Relaxed structures from a DFT study of these cases:
- HfCl4 adsorbed on a full inhibitor layer of butyl(dimethylamino)dimethylsilane (bound by SiMe2(nBu)(NMe2) + H* → SiC6H15* + C2H7N; 2.1 per nm²) on amorphous SiO2 with 4.1 OH per nm²
- the reaction O-H* + HfCl4 → O-HfCl3* + HCl at a full inhibitor layer of butyl(dimethylamino)dimethylsilane (bound by SiMe2(nBu)(NMe2) + H* → SiC6H15* + C2H7N; 2.1 per nm²) on amorphous SiO2 with 4.1 OH per nm²
- the reaction O-[C6H15Si]* + HfCl4 → O-HfCl3* + [C6H15Si]Cl at a full inhibitor layer of butyl(dimethylamino)dimethylsilane (bound by SiMe2(nBu)(NMe2) + H* → SiC6H15* + C2H7N; 2.1 per nm²) on amorphous SiO2 with 4.1 OH per nm²
- HfCl4 adsorbed on a full inhibitor layer of butyl(dimethylamino)dimethylsilane (bound by SiMe2(nBu)(NMe2) + H* → SiC6H15* + C2H7N; 2.1 per nm²), less one molecule per cell, on amorphous SiO2 with 4.1 OH per nm²
- the reaction O-H* + HfCl4 → O-HfCl3* + HCl at a full inhibitor layer of butyl(dimethylamino)dimethylsilane (bound by SiMe2(nBu)(NMe2) + H* → SiC6H15* + C2H7N; 2.1 per nm²), less one molecule per cell, on amorphous SiO2 with 4.1 OH per nm²
- the reaction O-[C6H15Si]* + HfCl4 → O-HfCl3* + [C6H15Si]Cl at a full inhibitor layer of butyl(dimethylamino)dimethylsilane (bound by SiMe2(nBu)(NMe2) + H* → SiC6H15* + C2H7N; 2.1 per nm²), less one molecule per cell, on amorphous SiO2 with 4.1 OH per nm²

They can include metastable forms and reference structures, such as a clean host or a free molecule. Learned potentials proposed many of the starting structures, and made any amorphous part.

A slab (C12H40O60Si31), relaxed in r2SCAN+rVV10 with the first 34 atoms held:
143
Lattice="12.0481 0 0 -0.1842 12.0409 0 0 0 30" pbc="T T F"
H 6.495 8.504 6
H 1.397 2.37 6.221
H 5.891 4.253 6.189
H 11.44 11.547 6.235
O 0.269 11.591 6.618
O 0.771 2.226 6.933
O 8.161 3.645 7.092
H 10.633 4.226 7.212
Si 6.606 3.958 7.436
Si 6.571 8.685 7.449
Si 0.771 0.764 7.654
O 7.192 10.182 7.744
H 2.94 4.14 7.884
Si 9.444 3.98 8.027
O 5.941 2.668 8.148
O 7.549 7.546 8.092
O 5.076 8.57 8.086
O 2.237 0.405 8.21
O 6.488 5.182 8.481
O 9.145 0.083 8.704
O 11.695 0.874 8.784
O 9.067 5.368 8.81
O 3.884 10.753 8.875
O 9.703 2.679 8.951
Si 7.654 6.183 8.968
Si 7.948 10.878 9.001
Si 3.326 0.06 9.346
Si 10.2 1.178 9.301
Si 4.285 9.267 9.312
O 8.806 9.659 9.647
O 2.968 8.441 9.835
O 6.863 11.426 10.101
O 5.329 9.28 10.562
O 2.308 11.819 10.685
Si 3.012 4.3 9.331
O 3.006 5.894 9.486
O 4.469 1.164 9.659
Si 5.362 2.514 9.666
O 4.378 3.745 9.989
O 1.793 3.603 10.142
O 7.306 6.46 10.518
Si 2.844 7.031 10.589
O 6.526 2.613 10.802
O 10.352 1.091 10.9
Si 9.177 9.471 11.22
O 1.4 6.823 11.301
O 11.715 3.287 11.539
O 10.657 10.015 11.486
O 4.12 7.046 11.604
O 9.041 3.172 11.743
Si 1.279 3.327 11.654
O 8.997 7.962 11.748
Si 7.095 11.502 11.706
Si 10.448 2.361 11.914
Si 4.969 8.409 11.925
O 7.976 0.861 12.039
Si 7.613 2.434 11.995
Si 7.657 7.066 11.967
Si 1.999 0.305 12.125
O 8.146 10.348 12.112
O 1.947 1.937 12.198
O 0.313 11.829 12.33
O 6.406 7.962 12.519
O 1.662 4.594 12.63
O 5.849 11.367 12.728
Si 1.152 6.141 12.757
Si 11.429 10.604 12.772
O 3.992 9.286 12.868
O 7.952 5.916 13.043
O 0.289 9.363 13.271
O 2.731 11.643 13.267
O 10.752 1.804 13.39
O 11.691 6.17 13.361
O 7.122 2.773 13.496
H 3.769 3.973 13.704
H 4.536 2.387 13.807
O 1.93 7.18 13.758
O 10.398 11.222 13.883
Si 3.369 10.311 13.959
Si 1.149 8.502 14.341
H 7.876 10.2 14.262
C 4.149 3.219 14.395
Si 5.954 11.326 14.386
Si 10.312 0.695 14.479
O 9.343 4.236 14.5
Si 8.572 5.668 14.515
O 8.782 1.019 14.836
H 2.293 2.212 14.819
Si 7.415 1.907 14.866
H 4.992 3.661 14.932
Si 11.249 6.576 14.897
O 9.653 6.849 14.868
O 2.273 9.527 14.882
O 7.124 10.313 14.853
O 4.546 10.769 14.945
O 6.264 0.773 14.97
H 4.522 6.504 15.028
H 5.46 8.008 14.955
H 10.098 4.16 15.098
H 2.029 4.619 15.316
C 3.07 2.763 15.362
O 0.041 7.901 15.372
O 7.407 5.623 15.624
C 5.046 7.253 15.626
O 11.171 0.879 15.842
O 11.559 5.356 15.897
H 11.964 0.356 15.963
H 7.368 3.794 16.04
H 3.493 2.064 16.092
C 2.41 3.931 16.082
O 7.309 2.835 16.17
H 4.312 7.753 16.264
H 0.663 2.738 16.54
H 3.164 4.497 16.639
Si 6.41 6.512 16.642
H 7.809 8.544 16.711
C 1.274 3.513 17.02
H 5.331 4.432 17.302
Si 0.127 4.924 17.393
C 7.449 7.824 17.449
H 1.861 6.684 17.478
H 1.671 3.063 17.937
H 10.168 3.596 17.943
C 5.769 5.263 17.87
H 8.312 7.392 17.96
C 1.028 6.382 18.117
H 0.374 7.248 18.241
H 6.864 8.379 18.188
H 7.716 4.4 18.266
C 10.718 4.409 18.426
H 4.939 5.705 18.437
H 10.024 5.238 18.581
C 6.828 4.709 18.828
H 6.003 2.74 18.939
H 1.436 6.124 19.098
H 11.031 4.053 19.41
H 7.162 5.5 19.51
C 6.342 3.512 19.637
H 8.283 2.613 19.958
H 5.467 3.806 20.228
C 7.423 2.945 20.545
H 7.062 2.091 21.119
H 7.778 3.698 21.254

A slab (C12Cl4H40HfO60Si31), relaxed in r2SCAN+rVV10 with the first 34 atoms held:
148
Lattice="12.0481 0 0 -0.1842 12.0409 0 0 0 27.5" pbc="T T F"
H 6.495 8.504 6
H 1.397 2.37 6.221
H 5.891 4.253 6.189
H 11.44 11.547 6.235
O 0.269 11.591 6.618
O 0.771 2.226 6.933
O 8.161 3.645 7.092
H 10.633 4.226 7.212
Si 6.606 3.958 7.436
Si 6.571 8.685 7.449
Si 0.771 0.764 7.654
O 7.192 10.182 7.743
H 2.94 4.14 7.884
Si 9.444 3.98 8.027
O 5.941 2.668 8.148
O 7.549 7.546 8.092
O 5.076 8.57 8.086
O 2.237 0.405 8.21
O 6.488 5.182 8.481
O 9.145 0.083 8.704
O 11.695 0.874 8.784
O 9.067 5.368 8.81
O 3.884 10.753 8.875
O 9.703 2.679 8.951
Si 7.654 6.183 8.968
Si 7.948 10.878 9
Si 3.326 0.06 9.347
Si 10.2 1.178 9.301
Si 4.285 9.267 9.312
O 8.806 9.659 9.647
O 2.968 8.441 9.835
O 6.863 11.426 10.101
O 5.329 9.28 10.562
O 2.308 11.819 10.685
Si 3.015 4.299 9.33
O 3.016 5.894 9.474
O 4.471 1.162 9.661
Si 5.364 2.514 9.666
O 4.378 3.742 9.991
O 1.794 3.609 10.144
O 7.304 6.462 10.517
Si 2.848 7.027 10.579
O 6.538 2.62 10.789
O 10.357 1.092 10.903
Si 9.177 9.469 11.219
O 1.4 6.815 11.284
O 10.66 10.01 11.477
O 11.724 3.28 11.552
O 4.123 7.039 11.596
Si 1.288 3.329 11.659
O 8.997 7.961 11.749
Si 7.093 11.5 11.707
O 9.054 3.165 11.759
Si 10.461 2.353 11.931
Si 4.971 8.401 11.92
O 7.972 0.861 12.029
Si 7.618 2.436 11.988
Si 7.658 7.064 11.967
Si 1.995 0.31 12.122
O 8.145 10.346 12.111
O 1.96 1.941 12.2
O 0.306 11.843 12.322
O 6.405 7.96 12.52
O 1.667 4.599 12.629
Si 1.155 6.144 12.745
O 5.847 11.362 12.731
Si 11.421 10.617 12.761
O 3.983 9.272 12.864
O 7.952 5.91 13.037
O 11.696 6.178 13.346
O 0.297 9.388 13.267
O 2.725 11.636 13.261
O 10.778 1.804 13.415
O 7.107 2.784 13.478
H 3.792 4.114 13.665
O 1.938 7.198 13.732
H 4.608 2.554 13.756
O 10.366 11.224 13.85
Si 3.377 10.312 13.94
Si 1.141 8.501 14.322
H 7.868 10.207 14.268
C 4.207 3.373 14.352
Si 5.949 11.339 14.391
Si 10.281 0.686 14.47
O 9.343 4.24 14.507
Si 8.569 5.672 14.514
O 8.738 1.009 14.77
Si 7.386 1.917 14.85
H 2.403 2.287 14.806
H 5.045 3.844 14.872
Si 11.247 6.575 14.885
O 9.654 6.854 14.853
O 2.267 9.537 14.888
O 7.127 10.341 14.868
O 4.541 10.763 14.941
O 6.225 0.793 14.96
H 5.462 8.002 14.969
H 10.099 4.178 15.106
H 4.484 6.526 15.1
C 3.158 2.881 15.333
H 2.055 4.704 15.286
O 0.05 7.895 15.354
O 7.402 5.636 15.618
C 5.047 7.272 15.667
O 11.105 0.754 15.864
O 11.561 5.356 15.879
H 7.366 3.803 16.032
H 3.618 2.209 16.066
C 2.454 4.024 16.05
O 7.304 2.844 16.154
H 4.349 7.805 16.318
H 1.785 10.707 16.265
H 0.75 2.77 16.477
H 3.183 4.612 16.618
Si 6.423 6.519 16.662
H 7.805 8.565 16.722
C 1.328 3.558 16.979
Cl 1.664 11.67 17.14
H 5.383 4.415 17.329
Si 0.154 4.942 17.376
H 1.87 6.723 17.437
C 7.473 7.828 17.456
Hf 11.043 0.034 17.657
Cl 10.83 9.748 17.682
H 1.737 3.103 17.886
H 10.166 3.645 17.949
C 5.803 5.26 17.89
H 8.358 7.401 17.933
C 1.048 6.409 18.086
Cl 8.834 0.479 18.177
H 0.387 7.266 18.228
H 6.909 8.364 18.223
H 7.776 4.454 18.294
C 10.749 4.444 18.419
H 4.967 5.687 18.456
H 10.078 5.293 18.574
C 6.878 4.742 18.852
H 6.184 2.723 18.989
H 1.475 6.148 19.058
Cl 0.064 1.179 19.4
H 11.06 4.081 19.401
H 7.188 5.551 19.525
C 6.429 3.541 19.675
H 8.418 2.825 20.15
H 5.504 3.793 20.205
C 7.491 3.086 20.667
H 7.169 2.208 21.228
H 7.722 3.877 21.385

A slab (C12Cl3H39HfO60Si31), relaxed in r2SCAN+rVV10 with the first 34 atoms held:
146
Lattice="12.0481 0 0 -0.1842 12.0409 0 0 0 27.5" pbc="T T F"
H 6.495 8.504 6
H 1.397 2.37 6.221
H 5.891 4.253 6.189
H 11.44 11.547 6.235
O 0.269 11.591 6.618
O 0.771 2.226 6.933
O 8.161 3.645 7.092
H 10.633 4.226 7.212
Si 6.606 3.958 7.436
Si 6.571 8.685 7.449
Si 0.771 0.764 7.654
O 7.192 10.182 7.743
H 2.94 4.14 7.884
Si 9.444 3.98 8.027
O 5.941 2.668 8.148
O 7.549 7.546 8.092
O 5.076 8.57 8.086
O 2.237 0.405 8.21
O 6.488 5.182 8.481
O 9.145 0.083 8.704
O 11.695 0.874 8.784
O 9.067 5.368 8.81
O 3.884 10.753 8.875
O 9.703 2.679 8.951
Si 7.654 6.183 8.968
Si 7.948 10.878 9
Si 3.326 0.06 9.347
Si 10.2 1.178 9.301
Si 4.285 9.267 9.312
O 8.806 9.659 9.647
O 2.968 8.441 9.835
O 6.863 11.426 10.101
O 5.329 9.28 10.562
O 2.308 11.819 10.685
Si 3.015 4.301 9.331
O 3.016 5.895 9.482
O 4.47 1.163 9.659
Si 5.363 2.513 9.667
O 4.38 3.743 9.99
O 1.796 3.609 10.145
O 7.304 6.461 10.517
Si 2.847 7.03 10.587
O 6.529 2.61 10.801
O 10.353 1.094 10.901
Si 9.178 9.466 11.217
O 1.4 6.817 11.292
O 11.718 3.287 11.54
O 10.662 10.009 11.468
O 4.12 7.047 11.606
Si 1.283 3.329 11.657
O 8.997 7.959 11.749
Si 7.097 11.499 11.707
O 9.042 3.17 11.752
Si 10.453 2.363 11.916
Si 4.969 8.41 11.926
O 7.981 0.858 12.039
Si 7.614 2.431 11.997
Si 7.655 7.065 11.966
Si 2 0.306 12.126
O 8.149 10.345 12.11
O 1.951 1.94 12.199
O 0.308 11.84 12.322
O 6.406 7.963 12.519
O 1.657 4.594 12.636
Si 1.144 6.141 12.749
O 5.853 11.367 12.731
Si 11.432 10.605 12.751
O 3.994 9.29 12.865
O 7.944 5.908 13.037
O 0.303 9.374 13.249
O 11.677 6.179 13.338
O 2.729 11.642 13.267
O 10.764 1.81 13.398
O 7.118 2.768 13.498
H 3.754 3.957 13.746
H 4.497 2.359 13.847
O 1.922 7.176 13.752
O 10.375 11.216 13.844
Si 3.367 10.312 13.961
Si 1.148 8.506 14.326
H 7.875 10.189 14.258
Si 10.302 0.681 14.449
C 4.121 3.195 14.437
Si 5.955 11.321 14.39
O 9.346 4.241 14.506
Si 8.563 5.668 14.512
O 8.778 1.002 14.828
Si 7.411 1.9 14.866
H 2.248 2.211 14.856
Si 11.236 6.595 14.872
O 9.639 6.857 14.855
H 5.431 7.98 14.944
O 2.278 9.515 14.874
O 7.131 10.316 14.857
O 4.548 10.764 14.946
O 6.262 0.768 14.978
H 4.968 3.624 14.977
H 4.495 6.475 15.034
H 10.105 4.184 15.101
O 0.024 7.92 15.343
C 3.032 2.751 15.4
H 2.048 4.639 15.359
O 7.398 5.618 15.62
C 5.022 7.229 15.624
O 11.206 0.781 15.798
O 11.566 5.383 15.877
H 7.378 3.785 16.048
H 3.443 2.043 16.127
C 2.396 3.93 16.122
O 7.331 2.825 16.174
H 4.292 7.735 16.262
H 0.593 2.818 16.54
Si 6.396 6.505 16.638
H 3.159 4.467 16.696
H 7.765 8.557 16.684
C 1.232 3.554 17.049
H 5.354 4.41 17.325
H 1.995 6.706 17.28
Si 0.163 5.042 17.387
C 7.423 7.835 17.428
Cl 1.845 11.713 17.393
Hf 11.605 12.038 17.435
Cl 10.543 9.992 17.58
C 5.782 5.256 17.88
H 8.299 7.422 17.933
H 1.598 3.081 17.966
C 1.181 6.484 17.974
H 10.122 3.932 18.108
H 0.58 7.388 18.086
H 6.839 8.386 18.17
H 7.754 4.445 18.266
C 10.756 4.732 18.498
H 4.95 5.69 18.45
H 10.144 5.634 18.58
C 6.863 4.737 18.833
H 1.626 6.252 18.946
H 6.1 2.743 18.976
Cl 11.157 1.29 19.252
H 11.061 4.443 19.505
H 7.184 5.543 19.502
C 6.416 3.537 19.66
H 8.389 2.711 19.995
H 5.534 3.813 20.249
C 7.517 3.021 20.576
H 7.187 2.163 21.162
H 7.844 3.796 21.274

A slab (C12H40O60Si31), relaxed in r2SCAN+rVV10 with the first 34 atoms held:
143
Lattice="12.0481 0 0 -0.1842 12.0409 0 0 0 30" pbc="T T F"
H 6.495 8.504 6
H 1.397 2.37 6.221
H 5.891 4.253 6.189
H 11.44 11.547 6.236
O 0.269 11.591 6.618
O 0.771 2.226 6.933
O 8.161 3.645 7.092
H 10.633 4.226 7.212
Si 6.606 3.958 7.436
Si 6.571 8.685 7.449
Si 0.771 0.764 7.654
O 7.192 10.182 7.744
H 2.94 4.14 7.884
Si 9.444 3.98 8.027
O 5.941 2.668 8.148
O 7.549 7.546 8.092
O 5.076 8.57 8.086
O 2.237 0.405 8.21
O 6.488 5.182 8.481
O 9.145 0.083 8.704
O 11.695 0.874 8.784
O 9.067 5.368 8.81
O 3.884 10.753 8.875
O 9.703 2.679 8.951
Si 7.654 6.183 8.968
Si 7.948 10.878 9.001
Si 3.326 0.06 9.346
Si 10.2 1.178 9.301
Si 4.285 9.267 9.312
O 8.806 9.659 9.647
O 2.968 8.441 9.835
O 6.863 11.426 10.101
O 5.329 9.28 10.562
O 2.308 11.819 10.685
Si 3.015 4.298 9.333
O 3.014 5.894 9.476
O 4.472 1.164 9.66
Si 5.366 2.514 9.666
O 4.383 3.745 9.989
O 1.804 3.605 10.162
O 7.299 6.462 10.515
Si 2.855 7.026 10.584
O 6.541 2.625 10.791
O 10.363 1.103 10.901
Si 9.181 9.466 11.216
O 1.423 6.8 11.312
O 10.67 9.994 11.464
O 11.737 3.289 11.573
O 4.136 7.044 11.592
Si 1.305 3.322 11.68
O 8.997 7.958 11.743
Si 7.1 11.502 11.706
O 9.054 3.176 11.779
Si 10.465 2.362 11.926
Si 4.977 8.408 11.926
O 7.984 0.864 12.016
Si 7.618 2.436 11.991
Si 7.66 7.062 11.963
Si 1.999 0.295 12.129
O 8.151 10.347 12.108
O 1.962 1.927 12.218
O 0.308 11.823 12.323
O 6.409 7.955 12.528
O 1.712 4.577 12.661
O 5.856 11.373 12.731
Si 1.191 6.121 12.772
Si 11.435 10.586 12.753
O 4.004 9.27 12.885
O 7.965 5.902 13.026
O 0.301 9.351 13.259
O 2.73 11.619 13.257
O 10.76 1.805 13.409
O 11.72 6.143 13.355
O 7.095 2.759 13.488
H 4.818 5.673 13.768
O 1.949 7.175 13.77
O 10.365 11.187 13.834
Si 3.368 10.303 13.964
Si 1.159 8.498 14.338
H 7.852 10.194 14.259
Si 10.295 0.655 14.439
Si 5.941 11.339 14.391
Si 8.511 5.764 14.546
H 5.085 4.111 14.55
H 3.319 2.387 14.731
O 9.195 4.285 14.725
C 4.744 5.134 14.717
O 8.749 0.96 14.761
Si 7.401 1.875 14.845
O 9.666 6.893 14.809
Si 11.25 6.584 14.868
O 2.275 9.521 14.888
O 7.129 10.359 14.873
O 4.538 10.777 14.947
O 6.212 0.793 14.974
H 3.685 5.096 14.983
H 10.096 4.271 15.082
H 5.48 8.291 15.253
H 0.923 2.679 15.385
O 0.047 7.897 15.364
O 7.341 5.931 15.609
O 11.222 0.818 15.759
C 2.999 2.236 15.763
H 2.862 1.162 15.914
H 1.862 4.066 15.893
O 11.524 5.353 15.873
Si 5.735 5.982 16.041
C 1.715 2.994 16.072
H 7.908 3.571 16.103
O 7.344 2.79 16.167
C 5.238 7.763 16.177
H 4.164 7.868 16.35
H 11.255 0.087 16.378
H 3.82 2.554 16.413
H 5.762 8.281 16.983
H 11.157 2.766 17.248
C 1.251 2.771 17.508
Si 11.558 5.126 17.539
H 5.921 4.087 17.586
H 3.499 4.866 17.643
H 1.259 1.692 17.708
C 5.634 5.138 17.701
H 1.728 6.205 17.685
C 11.904 3.323 17.828
H 9.107 4.826 17.86
H 9.534 6.536 17.876
H 1.987 3.204 18.194
C 9.862 5.543 18.194
C 0.789 6.28 18.236
H 0.452 7.317 18.179
H 6.393 5.598 18.346
C 4.252 5.23 18.352
H 4.004 6.28 18.549
H 11.66 3.124 18.879
H 9.86 5.527 19.287
H 1.001 6.05 19.283
H 4.304 3.377 19.439
C 4.117 4.436 19.65
H 3.08 4.502 20
H 6.097 4.771 20.481
C 5.051 4.911 20.755
H 4.901 5.974 20.962
H 4.877 4.363 21.683

A slab (C12Cl4H40HfO60Si31), relaxed in r2SCAN+rVV10 with the first 34 atoms held:
148
Lattice="12.0481 0 0 -0.1842 12.0409 0 0 0 27.5" pbc="T T F"
H 6.495 8.504 6
H 1.397 2.37 6.221
H 5.891 4.253 6.189
H 11.44 11.547 6.235
O 0.269 11.591 6.618
O 0.771 2.226 6.933
O 8.161 3.645 7.092
H 10.633 4.226 7.212
Si 6.606 3.958 7.436
Si 6.571 8.685 7.449
Si 0.771 0.764 7.654
O 7.192 10.182 7.743
H 2.94 4.14 7.884
Si 9.444 3.98 8.027
O 5.941 2.668 8.148
O 7.549 7.546 8.092
O 5.076 8.57 8.086
O 2.237 0.405 8.21
O 6.488 5.182 8.481
O 9.145 0.083 8.704
O 11.695 0.874 8.784
O 9.067 5.368 8.81
O 3.884 10.753 8.875
O 9.703 2.679 8.951
Si 7.654 6.183 8.968
Si 7.948 10.878 9
Si 3.326 0.06 9.347
Si 10.2 1.178 9.301
Si 4.285 9.267 9.312
O 8.806 9.659 9.647
O 2.968 8.441 9.835
O 6.863 11.426 10.101
O 5.329 9.28 10.562
O 2.308 11.819 10.685
Si 3.017 4.287 9.327
O 3.009 5.884 9.46
O 4.474 1.162 9.661
Si 5.368 2.514 9.667
O 4.388 3.747 9.991
O 1.809 3.557 10.127
O 7.329 6.408 10.547
Si 2.839 7.016 10.567
O 6.549 2.623 10.785
O 10.366 1.112 10.904
Si 9.192 9.463 11.215
O 1.396 6.767 11.272
O 10.68 9.976 11.485
O 11.758 3.295 11.574
O 4.123 7.032 11.576
Si 1.329 3.303 11.657
O 8.993 7.955 11.728
Si 7.109 11.503 11.701
O 9.062 3.189 11.769
Si 10.477 2.376 11.928
Si 4.951 8.402 11.907
O 7.969 0.869 12.036
Si 7.626 2.45 11.989
Si 7.647 7.08 11.979
Si 2 0.272 12.138
O 8.15 10.338 12.109
O 1.954 1.901 12.21
O 0.331 11.763 12.36
O 6.397 8.001 12.486
O 1.82 4.56 12.592
Si 1.241 6.084 12.748
O 5.862 11.332 12.721
Si 11.4 10.574 12.806
O 3.986 9.263 12.867
O 7.922 6.087 13.222
O 2.756 11.617 13.262
O 10.734 1.847 13.421
O 11.833 5.97 13.443
O 0.18 9.318 13.408
O 7.114 2.808 13.479
O 1.998 7.207 13.666
O 10.291 11.258 13.778
Si 3.355 10.28 13.96
H 7.644 10.006 14.066
H 3.61 2.81 14.154
H 5.046 6.888 14.45
Si 1.164 8.444 14.36
Si 5.9 11.364 14.367
Si 10.262 0.697 14.457
H 3.931 5.526 14.56
Si 8.329 6.55 14.735
O 8.72 1.031 14.801
Si 7.355 1.917 14.845
H 5.651 5.273 14.846
O 9.877 6.978 14.776
O 7.165 10.39 14.823
O 6.182 0.807 14.912
O 2.277 9.493 14.88
O 4.545 10.735 14.939
C 4.827 5.972 14.997
Si 11.364 6.421 14.955
C 3.474 2.656 15.227
H 1.319 2.539 15.25
O 7.515 7.821 15.267
H 3.599 1.591 15.432
H 1.933 4.169 15.376
O 0.238 7.687 15.446
C 2.113 3.139 15.709
H 4.29 3.171 15.742
O 8.125 5.248 15.699
O 11.204 0.822 15.765
H 7.44 3.785 15.979
O 11.453 5.208 15.986
O 7.206 2.848 16.132
H 11.102 0.106 16.403
H 8.62 5.295 16.528
Cl 9.904 9.869 16.561
Hf 7.658 9.153 16.728
H 2.128 5.714 16.849
Si 4.521 6.331 16.794
H 2.345 7.461 16.772
C 1.991 3.049 17.228
C 2.734 6.545 17.211
Cl 5.106 8.378 17.176
H -0.034 2.382 17.329
H 9.414 3.288 17.348
H 2.373 2.069 17.537
H 5.363 4.208 17.592
Si 11.497 4.685 17.574
H 2.662 3.779 17.695
C 0.563 3.195 17.759
Cl 6.745 11.098 17.757
C 9.815 4.026 18.045
C 5.421 5.23 17.992
H 6.482 5.492 17.977
H 9.077 4.817 18.214
H 0.299 6.962 18.151
H 2.605 6.622 18.29
Cl 8.199 7.625 18.461
C 11.848 6.151 18.679
H 0.559 3.009 18.842
H 9.908 3.525 19.014
H 10.907 6.546 19.068
H 3.806 5.007 19.404
C 4.87 5.264 19.423
H 0.421 5.874 19.535
H 7.632 4.768 19.829
H 4.934 6.284 19.821
H 5.586 3.303 19.939
C 5.582 4.307 20.38
C 7.004 4.73 20.719
H 7.018 5.723 21.174
H 4.997 4.237 21.303
H 7.468 4.031 21.417

A slab (C6Cl3H25HfO60Si30), relaxed in r2SCAN+rVV10 with the first 34 atoms held:
125
Lattice="12.0481 0 0 -0.1842 12.0409 0 0 0 27.5" pbc="T T F"
H 6.495 8.504 6
H 1.397 2.37 6.221
H 5.891 4.253 6.189
H 11.44 11.547 6.235
O 0.269 11.591 6.618
O 0.771 2.226 6.933
O 8.161 3.645 7.092
H 10.633 4.226 7.212
Si 6.606 3.958 7.436
Si 6.571 8.685 7.449
Si 0.771 0.764 7.654
O 7.192 10.182 7.743
H 2.94 4.14 7.884
Si 9.444 3.98 8.027
O 5.941 2.668 8.148
O 7.549 7.546 8.092
O 5.076 8.57 8.086
O 2.237 0.405 8.21
O 6.488 5.182 8.481
O 9.145 0.083 8.704
O 11.695 0.874 8.784
O 9.067 5.368 8.81
O 3.884 10.753 8.875
O 9.703 2.679 8.951
Si 7.654 6.183 8.968
Si 7.948 10.878 9
Si 3.326 0.06 9.347
Si 10.2 1.178 9.301
Si 4.285 9.267 9.312
O 8.806 9.659 9.647
O 2.968 8.441 9.835
O 6.863 11.426 10.101
O 5.329 9.28 10.562
O 2.308 11.819 10.685
Si 3.015 4.282 9.325
O 2.995 5.877 9.469
O 4.475 1.162 9.661
Si 5.367 2.515 9.67
O 4.388 3.749 9.991
O 1.808 3.534 10.107
O 7.339 6.416 10.545
Si 2.834 7.019 10.566
O 6.536 2.623 10.806
O 10.355 1.097 10.9
Si 9.172 9.475 11.222
O 1.384 6.808 11.258
O 11.749 3.27 11.544
O 10.647 10.017 11.488
Si 1.317 3.294 11.637
O 4.115 7.029 11.578
O 8.994 7.968 11.744
Si 7.095 11.52 11.7
O 9.061 3.193 11.75
Si 10.467 2.366 11.913
Si 4.95 8.393 11.909
O 7.989 0.87 12.017
Si 7.633 2.448 11.993
Si 7.657 7.074 11.984
Si 1.988 0.28 12.13
O 8.112 10.334 12.122
O 1.964 1.91 12.212
O 0.301 11.806 12.322
O 1.763 4.576 12.549
O 6.391 7.972 12.496
Si 1.18 6.092 12.708
O 5.843 11.406 12.727
Si 11.416 10.589 12.788
O 3.99 9.261 12.871
O 7.97 6.058 13.198
O 11.723 6.032 13.307
O 0.234 9.336 13.321
O 2.704 11.59 13.263
O 10.712 1.836 13.405
O 7.171 2.775 13.507
O 1.929 7.157 13.698
H 4.267 4.184 13.758
O 10.359 11.226 13.849
H 7.606 10.065 13.994
Si 3.319 10.258 13.959
Si 1.106 8.425 14.346
Si 5.862 11.418 14.372
Si 10.307 0.69 14.468
O 8.744 0.914 14.799
H 4.648 2.789 14.773
H 2.195 3.245 14.802
C 4.27 3.813 14.786
Si 8.259 6.451 14.755
O 7.145 10.422 14.781
Si 7.448 1.898 14.874
Si 11.409 6.269 14.91
O 2.25 9.448 14.879
O 4.509 10.765 14.919
O 6.22 0.831 14.99
O 9.821 6.299 15.09
O 7.842 7.975 15.088
H 2.492 4.877 15.349
O 0.034 7.72 15.339
C 2.881 3.856 15.399
H 4.978 4.422 15.355
O 11.267 0.925 15.745
O 7.378 5.45 15.696
O -0.01 5.095 15.775
H 7.456 3.807 15.986
O 7.532 2.844 16.149
H 11.167 0.323 16.487
H 7.265 5.806 16.592
Hf 7.765 9.234 16.581
H 0.903 2.4 16.76
C 2.838 3.36 16.841
H 3.374 2.405 16.9
Cl 9.883 10.115 16.98
C 1.405 3.17 17.357
Si 0.301 4.67 17.361
H 3.39 4.054 17.487
H 10.21 3.461 17.624
H 2.016 6.441 17.611
Cl 6.106 10.531 17.613
C 10.7 4.293 18.138
H 10.038 5.161 18.076
C 1.133 6.126 18.173
H 0.461 6.986 18.239
Cl 7.682 7.469 18.164
H 1.424 2.789 18.386
H 10.798 4.029 19.193
H 1.459 5.877 19.186

A molecule (C6ClH15Si), relaxed in r2SCAN+rVV10:
23
C6ClH15Si
Si -0.39 0.53 -1.697
C 0.63 1.051 -3.162
H 0.004 1.193 -4.044
H 1.153 1.988 -2.964
H 1.378 0.289 -3.398
C -1.343 -1.028 -2.046
H -0.661 -1.866 -2.214
H -1.964 -0.913 -2.936
H -1.998 -1.287 -1.213
C 0.042 -0.592 3.574
C 0.802 -0.152 2.331
C -0.091 -0.061 1.099
C 0.661 0.37 -0.163
H -0.411 -1.575 3.428
H -0.763 0.108 3.809
H 0.695 -0.653 4.446
H 1.622 -0.851 2.129
H 1.269 0.823 2.506
H -0.906 0.644 1.297
H -0.566 -1.035 0.933
H 1.162 1.329 0.01
H 1.461 -0.35 -0.383
Cl -1.785 2.037 -1.341
